Relaxed surfaces of Pd2SiSe4 (I4/m)

Miller indices refer to the conventional cell with roughly a = 7.1 Å, c = 13.0 Å. A slab's termination, or an adsorbate's site, needn't be the most stable one. Unless it was free, the lattice is the bulk crystal's, which may come from another functional.

A (100) slab (12 Pd, 24 Se and 6 Si atoms), relaxed in r2SCAN:
42
Lattice="7.0441 0 0 0 13.2857 0 0 0 23.9326" pbc="T T F"
Se 1.083 1.802 7.035
Se 1.083 11.484 7.035
Se 5.715 4.854 7.428
Se 5.715 8.432 7.428
Pd 0.061 0 8.422
Si 0.086 3.229 8.384
Pd 0.081 6.643 8.373
Si 0.086 10.056 8.384
Pd 3.581 4.896 8.612
Pd 3.581 8.39 8.612
Se 1.305 4.869 9.539
Se 1.305 8.417 9.539
Se 5.967 1.761 9.724
Se 5.967 11.524 9.724
Se 4.685 4.861 10.728
Se 4.685 8.425 10.728
Se 2.209 1.763 10.837
Se 2.209 11.523 10.837
Pd 3.522 0 11.966
Pd 0 1.79 11.966
Si 3.522 3.257 11.966
Pd 3.522 6.643 11.966
Si 3.522 10.028 11.966
Pd 0 11.495 11.966
Se 4.835 1.763 13.096
Se 4.835 11.523 13.096
Se 2.359 4.861 13.205
Se 2.359 8.425 13.205
Se 1.078 1.761 14.209
Se 1.078 11.524 14.209
Se 5.739 4.869 14.393
Se 5.739 8.417 14.393
Pd 3.463 4.896 15.321
Pd 3.463 8.39 15.321
Pd 6.983 0 15.51
Si 6.958 3.229 15.549
Si 6.958 10.056 15.549
Pd 6.963 6.643 15.56
Se 1.329 4.854 16.505
Se 1.329 8.432 16.505
Se 5.961 1.802 16.898
Se 5.961 11.484 16.898

A (100) slab with CO added as an adsorbate (1 C, 1 O, 12 Pd, 24 Se and 6 Si atoms), relaxed in r2SCAN with the first 24 atoms held:
44
Lattice="7.0441 0 0 0 13.2857 0 0 0 23.9326" pbc="T T F"
Se 1.083 1.802 5.785
Se 1.083 11.484 5.785
Se 5.715 4.854 6.178
Se 5.715 8.432 6.178
Si 0.086 3.229 7.134
Pd 0.081 6.643 7.123
Si 0.086 10.056 7.134
Pd 0.061 0 7.172
Pd 3.581 4.896 7.362
Pd 3.581 8.39 7.362
Se 1.305 4.869 8.289
Se 1.305 8.417 8.289
Se 5.967 1.761 8.474
Se 5.967 11.524 8.474
Se 4.685 4.861 9.478
Se 4.685 8.425 9.478
Se 2.209 1.763 9.587
Se 2.209 11.523 9.587
Pd 3.522 0 10.716
Pd 0 1.79 10.716
Si 3.522 3.257 10.716
Pd 3.522 6.643 10.716
Si 3.522 10.028 10.716
Pd 0 11.495 10.716
Se 4.835 1.764 11.845
Se 4.837 11.527 11.839
Se 2.366 4.869 11.95
Se 2.378 8.448 11.989
Se 1.093 1.77 12.95
Se 1.089 11.54 12.96
Se 5.774 4.888 13.104
Se 5.749 8.447 13.152
Pd 3.495 4.869 14.05
Pd 3.482 8.429 14.223
Pd 6.991 0.026 14.255
Si 6.978 3.256 14.272
Pd 7.024 6.667 14.255
Si 6.972 10.093 14.311
Se 1.365 4.864 15.231
Se 1.246 8.462 15.371
Se 5.967 1.843 15.628
Se 5.959 11.522 15.647
C 4.244 8.362 15.965
O 4.666 8.279 17.013

A (100) slab (12 Pd, 24 Se and 6 Si atoms), relaxed in HSE06+D4 with the first 24 atoms held:
42
Lattice="7.0441 0 0 0 13.2857 0 0 0 23.9326" pbc="T T F"
Se 1.083 1.802 5.785
Se 1.083 11.484 5.785
Se 5.715 4.854 6.178
Se 5.715 8.432 6.178
Si 0.086 3.229 7.134
Pd 0.081 6.643 7.123
Si 0.086 10.056 7.134
Pd 0.061 0 7.172
Pd 3.581 4.896 7.362
Pd 3.581 8.39 7.362
Se 1.305 4.869 8.289
Se 1.305 8.417 8.289
Se 5.967 1.761 8.474
Se 5.967 11.524 8.474
Se 4.685 4.861 9.478
Se 4.685 8.425 9.478
Se 2.209 1.763 9.587
Se 2.209 11.523 9.587
Pd 3.522 0 10.716
Pd 0 1.79 10.716
Si 3.522 3.257 10.716
Pd 3.522 6.643 10.716
Si 3.522 10.028 10.716
Pd 0 11.495 10.716
Se 4.833 1.76 11.828
Se 4.833 11.526 11.828
Se 2.327 4.865 11.89
Se 2.327 8.42 11.89
Se 1.121 1.755 12.889
Se 1.121 11.53 12.889
Se 5.736 4.855 12.987
Se 5.736 8.431 12.987
Pd 3.474 4.799 13.957
Pd 3.474 8.487 13.957
Si 6.955 3.237 14.141
Pd 6.997 6.643 14.084
Si 6.955 10.049 14.141
Pd 7 0 14.154
Se 1.324 4.857 15.073
Se 1.324 8.428 15.073
Se 5.92 1.817 15.466
Se 5.92 11.469 15.466

A (100) slab with CO added as an adsorbate (1 C, 1 O, 12 Pd, 24 Se and 6 Si atoms), relaxed in HSE06+D4 with the first 24 atoms held:
44
Lattice="7.0441 0 0 0 13.2857 0 0 0 23.9326" pbc="T T F"
Se 1.083 1.802 5.785
Se 1.083 11.484 5.785
Se 5.715 4.854 6.178
Se 5.715 8.432 6.178
Si 0.086 3.229 7.134
Pd 0.081 6.643 7.123
Si 0.086 10.056 7.134
Pd 0.061 0 7.172
Pd 3.581 4.896 7.362
Pd 3.581 8.39 7.362
Se 1.305 4.869 8.289
Se 1.305 8.417 8.289
Se 5.967 1.761 8.474
Se 5.967 11.524 8.474
Se 4.685 4.861 9.478
Se 4.685 8.425 9.478
Se 2.209 1.763 9.587
Se 2.209 11.523 9.587
Pd 3.522 0 10.716
Pd 0 1.79 10.716
Si 3.522 3.257 10.716
Pd 3.522 6.643 10.716
Si 3.522 10.028 10.716
Pd 0 11.495 10.716
Se 4.833 1.76 11.828
Se 4.837 11.529 11.825
Se 2.33 4.871 11.889
Se 2.347 8.442 11.915
Se 1.13 1.766 12.885
Se 1.131 11.53 12.891
Se 5.755 4.875 12.972
Se 5.737 8.447 13.009
Pd 3.49 4.832 13.949
Si 6.963 3.255 14.128
Pd 7.026 6.66 14.076
Pd 3.479 8.45 14.087
Pd 7.016 0.015 14.152
Si 6.972 10.071 14.165
Se 1.344 4.867 15.07
Se 1.251 8.435 15.2
Se 5.921 1.837 15.45
Se 5.939 11.499 15.481
C 4.27 8.355 15.823
O 4.706 8.225 16.851
